Relaxed surfaces of LuNi7O12 (Im-3)

Miller indices refer to the conventional cell with roughly a = 7.3 Å. A slab's termination, or an adsorbate's site, needn't be the most stable one. Unless it was free, the lattice is the bulk crystal's, which may come from another functional.

A (110) slab (3 Lu, 21 Ni and 36 O atoms, net moment 20.5 μB), relaxed in r2SCAN with the first 20 atoms held:
60
Lattice="6.1777 0 0 -2.0592 5.8244 0 0 0 29.4964" pbc="T T F"
O -0.547 1.904 12.664
O 2.141 5.706 12.664
O 1.977 1.279 13.334
O 3.571 3.534 13.334
O -0.082 4.426 13.54
Lu 0 0 14.21
Ni 3.089 0 14.21
Ni -1.03 2.912 14.21
Ni 2.059 2.912 14.21
O 4.2 1.398 14.88
O 0.547 2.291 15.086
O 2.141 4.545 15.086
O 1.977 0.119 15.756
O 4.666 3.92 15.756
O 5.631 0.387 16.632
Ni 1.03 1.456 16.732
Ni 4.118 1.456 16.732
Ni 0 4.368 16.732
Ni 3.089 4.368 16.732
O 2.606 2.525 16.832
O 0.453 3.252 7.651
O 1.204 4.314 7.651
O 1.659 0.608 8.287
O 4.098 4.057 8.287
O 4.072 1.489 8.49
Ni -1.922 5.728 9.112
Lu 2.38 2.686 9.179
Ni -0.961 2.923 9.174
Ni 1.042 5.756 9.174
O 0.19 1.629 9.947
O -0.171 4.489 9.876
O 2.646 5.102 9.947
O 2.651 0.97 10.747
O 4.088 3.002 10.747
O 1.483 3.32 11.497
Ni 4.14 1.441 11.711
Ni 1.023 1.474 11.667
Ni -0.05 4.404 11.698
Ni 3.07 4.369 11.667
O -1.552 5.465 11.889
O 0.075 2.783 17.698
O 1.52 4.826 17.698
O 1.482 0.666 18.479
O 3.985 4.205 18.479
O 3.948 1.577 18.661
Lu 2.033 2.931 19.007
Ni -0.994 2.93 19.303
Ni -2.021 5.797 19.346
Ni 1.025 5.785 19.303
O 0.314 4.146 19.893
O 0.029 1.504 20.349
O 2.71 5.295 20.349
Ni 4.506 1.182 21.066
O 2.783 0.657 21.195
O 4.427 2.982 21.195
Ni 0.015 4.358 21.742
Ni 1.177 1.379 21.893
Ni 3.21 4.255 21.893
O 1.594 3.241 22.032
O -1.438 5.385 22.308

A (310) slab (5 Lu, 35 Ni and 60 O atoms, net moment 36 μB), relaxed in r2SCAN with the first 40 atoms held:
100
Lattice="7.1334 0 0 -3.5667 11.279 0 0 0 26.5214" pbc="T T F"
Ni 1.783 0 11.395
Ni 5.35 0 11.395
Ni 0 5.639 11.395
Ni 3.567 5.639 11.395
O 0 0.21 12.04
O 3.567 3.938 12.134
O -1.38 7.848 12.132
O 1.38 7.848 12.132
O 2.328 1.564 12.342
O 4.805 1.564 12.342
Ni 1.783 3.384 12.523
Ni 5.35 3.384 12.523
Ni 0 9.023 12.523
Lu 3.567 9.023 12.523
O -1.239 5.203 12.705
O 1.239 5.203 12.705
O 0 2.829 12.913
O -1.38 10.198 12.915
O 1.38 10.198 12.915
O 3.567 6.557 13.007
Ni 0 1.128 13.651
Ni 3.567 1.128 13.651
Ni -1.783 6.767 13.651
Ni 1.783 6.767 13.651
O 0 6.977 14.295
O 2.186 3.336 14.387
O 4.947 3.336 14.387
O 3.567 10.706 14.39
O -2.328 8.332 14.597
O 2.328 8.332 14.597
Lu 0 4.512 14.779
Ni 3.567 4.512 14.779
Ni -1.783 10.151 14.779
Ni 1.783 10.151 14.779
O 2.328 0.691 14.961
O 4.805 0.691 14.961
O 2.186 5.687 15.171
O 4.947 5.687 15.171
O 0 9.597 15.168
O 0 2.046 15.263
O 3.567 0.148 7.372
O 2.044 5.485 7.651
O 5.089 5.485 7.651
O -2.118 10.454 8.107
O 2.118 10.454 8.107
Ni 2.109 0.799 8.203
Ni 5.024 0.799 8.203
Ni 3.567 6.543 8.156
O 2.832 2.515 8.292
O 4.302 2.515 8.292
Lu 0 6.466 8.255
O -2.224 7.773 8.492
O 2.224 7.773 8.492
O 0 4.048 8.58
Ni 0 10.06 8.838
Ni 1.797 4.458 9.125
Ni 5.336 4.458 9.125
Ni 3.567 10.09 9.182
O 0 8.325 9.633
O 3.567 4.881 9.676
O 1.277 1.072 9.786
O 5.856 1.072 9.786
Ni 0 2.34 10.121
O -1.243 6.045 10.133
O 1.243 6.045 10.133
Ni -1.787 7.848 10.256
Ni 1.787 7.848 10.256
Lu 3.567 2.268 10.498
O -2.348 9.64 10.522
O 2.348 9.64 10.522
O 1.468 3.387 10.632
O 5.665 3.387 10.632
O 0 11.203 10.561
O 3.567 7.366 10.756
Ni 1.777 2.261 15.899
Ni 5.356 2.261 15.899
Ni 3.567 7.826 15.853
Ni 0 7.878 16.022
O 3.567 2.409 16.413
O 0 6.079 16.709
O -2.079 10.301 16.671
O 2.079 10.301 16.671
Lu 3.567 0.11 16.888
O -2.196 7.459 17.032
O 2.196 7.459 17.032
Ni 1.833 5.639 17.111
Ni 5.301 5.639 17.111
Ni 0 0.047 17.17
O 1.407 3.793 17.208
O 5.727 3.793 17.208
O 1.241 1.356 17.58
O 5.893 1.356 17.58
Ni 0 2.72 17.695
O 3.567 5.103 17.675
O 0 8.939 17.713
Ni -1.92 9.005 18.034
Ni 1.92 9.005 18.034
Ni 3.567 3.252 18.057
O 3.567 9.556 18.636
O 3.567 1.565 18.75

A (211) slab (4 Lu, 28 Ni and 48 O atoms, net moment 27.8 μB), relaxed in r2SCAN with the first 32 atoms held:
80
Lattice="6.1777 0 0 0 10.0882 0 0 0 27.6292" pbc="T T F"
O 2.606 8.542 11.659
O 1.977 5.92 11.93
O 4.2 4.374 12.049
Ni 1.03 2.522 12.107
Ni 4.118 2.522 12.107
Ni 1.03 7.566 12.107
Ni 4.118 7.566 12.107
O 4.037 0.67 12.165
O 0.082 9.212 12.284
O 5.631 6.59 12.555
O 0.547 4.168 12.942
O 2.606 2.422 13.176
O 0.082 1.546 13.444
Lu 2.059 0 13.563
Ni 5.148 0 13.563
Ni 2.059 5.044 13.563
Ni 5.148 5.044 13.563
O 4.037 8.542 13.682
O 1.512 7.666 13.95
O 3.571 5.92 14.185
O 4.666 3.498 14.572
O 4.037 0.876 14.843
Ni 0 2.522 15.019
Ni 3.089 2.522 15.019
Ni 0 7.566 15.019
Ni 3.089 7.566 15.019
O 0.082 9.418 14.962
O 6.096 5.714 15.077
O 2.141 4.168 15.196
O 1.512 1.546 15.467
O 2.606 9.212 15.854
O 4.666 7.466 16.089
O 2.094 1.252 7.669
O 5.872 8.691 7.796
Ni 0.907 10.024 7.998
O 3.62 7.698 8.121
Lu 3.958 9.945 8.132
O 0.512 3.43 8.784
O 5.828 0.923 8.915
Ni 5.121 7.603 9.148
Ni 2.007 2.445 9.173
O 2.119 5.583 9.243
Ni 2.165 7.391 9.221
O 2.091 9.267 9.176
Ni 5.158 2.641 9.269
O 4.527 4.364 9.455
O 3.584 1.623 9.593
O 0.518 7.237 10.125
O 4.629 9.214 10.165
Lu 0.288 4.971 10.514
O 4.075 6.7 10.468
Ni 3.219 5.041 10.602
Ni 3.038 0.01 10.7
Ni 6.092 0.097 10.672
O 2.087 3.511 10.716
O 1.481 0.97 11.097
O 5.635 2.437 11.103
Lu 4.207 5.124 16.319
O 2.314 6.522 16.445
Ni 1.007 0.025 16.545
Ni 4.083 0.025 16.499
O 6.031 3.598 16.531
Ni 1.084 5.056 16.489
O 5.633 0.927 16.978
O 3.589 2.153 16.997
O 0.643 8.496 17.459
O 2.404 4.217 17.684
O 6.045 5.879 17.785
Ni 5.213 2.502 17.922
Ni 5.185 7.629 17.935
Ni 2.046 2.436 17.954
Ni 2.35 7.754 17.962
O 3.97 9.033 18.013
O 1.768 0.734 18.054
O 3.737 6.729 18.76
O 0.56 2.846 18.95
O 4.632 3.988 18.962
Ni 0.13 4.676 19.189
Ni 3.12 5.027 19.151
O 1.564 5.41 19.85

A (321) slab (6 Lu, 42 Ni and 72 O atoms, net moment 41.8 μB), relaxed in r2SCAN with the first 49 atoms held:
120
Lattice="6.1777 0 0 -2.0592 15.41 0 0 0 27.339" pbc="T T F"
O 3.571 6.354 11.531
Ni 2.059 1.101 11.608
Ni 5.148 1.101 11.608
Ni 1.03 8.806 11.608
Lu 4.118 8.806 11.608
O 4.666 11.257 11.686
O 2.141 10.346 11.784
O 2.606 13.016 11.786
O 3.571 0.058 11.864
O 4.2 2.684 12.093
O 1.977 4.224 12.268
Ni 2.059 6.054 12.562
Ni 5.148 6.054 12.562
Ni 1.03 13.759 12.562
Ni 4.118 13.759 12.562
O 2.141 7.884 12.855
O -0.082 9.424 13.03
O 1.977 1.762 13.339
O 0.547 12.05 13.26
O -0.547 14.502 13.337
O 5.631 0.851 13.437
Lu 0 3.302 13.515
Ni 3.089 3.302 13.515
Ni -1.03 11.007 13.515
Ni 2.059 11.007 13.515
O 0.547 5.753 13.593
O 4.2 4.843 13.69
O 4.666 7.513 13.692
O 3.571 9.964 13.77
O 4.2 12.59 14
O 1.977 14.131 14.175
Ni 1.03 0.55 14.468
Ni 4.118 0.55 14.468
Ni 0 8.255 14.468
Ni 3.089 8.255 14.468
O 4.2 2.38 14.761
O 1.977 3.921 14.937
O 2.606 6.547 15.166
O 1.512 8.998 15.244
O 1.977 11.668 15.246
O -0.547 10.757 15.344
Ni 1.03 5.504 15.421
Ni 4.118 5.504 15.421
Lu 0 13.209 15.421
Ni 3.089 13.209 15.421
O 2.606 0.25 15.499
O 0.547 2.009 15.599
O 4.2 14.749 15.597
O -0.547 4.46 15.677
O 3.791 3.018 7.603
O 1.523 1.921 7.747
O 0.12 5.625 7.911
O 0.44 9.598 7.91
Ni 5.045 4.288 8.029
Lu 1.898 4.122 8.185
O 4.031 15.074 8.463
Ni 0.022 1.464 8.729
Ni 3.037 1.652 8.716
Ni -1.051 9.364 8.786
O 0.019 3.304 9.089
Ni 1.732 9.79 9.144
O 3.815 5.022 9.199
O 4.61 7.586 9.195
O 1.542 11.67 9.538
O 3.906 12.833 9.498
Ni 0.008 6.594 9.581
O 3.524 10.005 9.639
O 4.62 1.194 9.652
Ni 3.055 6.643 9.685
Ni -1.079 14.269 9.687
O 2.215 0.31 9.774
O 1.815 8.046 9.832
Lu 2.242 14.322 9.898
O 1.481 5.55 9.989
O 2.549 2.998 10.058
O -0.06 9.756 10.38
Ni 0.033 11.557 10.636
Ni 0.947 3.814 10.732
Ni 4.032 3.864 10.718
Ni 3.114 11.576 10.657
O 0.17 13.374 10.776
O 4.056 14.951 11.171
O 0.512 2.115 11.407
O -0.606 4.603 11.428
O -0.191 7.3 11.36
O 0.009 7.085 15.886
O 3.99 8.698 16.125
Ni 4.127 10.537 16.325
Ni 1.022 10.462 16.35
Ni 1.949 2.681 16.494
Ni 5.169 2.714 16.481
O 4.317 12.338 16.545
O 1.899 13.734 16.808
O 3.995 6.301 17.12
O 4.811 0.972 17.25
Ni 3.135 0.01 17.304
O 3.517 3.295 17.268
Lu 2.003 7.716 17.426
Ni 5.112 7.744 17.361
O 2.657 10.527 17.374
Ni -1.898 15.337 17.41
O 1.769 5.395 17.463
O 0.071 9.216 17.521
O -0.43 14.263 17.633
O 1.854 1.27 17.696
O 0.336 3.331 17.714
O 0.494 11.808 17.716
Ni 3.426 4.872 18.122
Ni 0.191 5.005 18.31
Ni -1.101 12.618 18.311
Ni 2.12 12.559 18.253
O 0.115 6.81 18.425
O 3.908 8.286 18.658
O 3.574 13.523 18.758
Ni 0.502 10.255 18.999
O 4.834 4.693 19.092
Ni 3.252 9.976 19.148
O -1.333 10.99 19.184
O 1.732 8.985 19.344
O 2.032 11.374 19.687
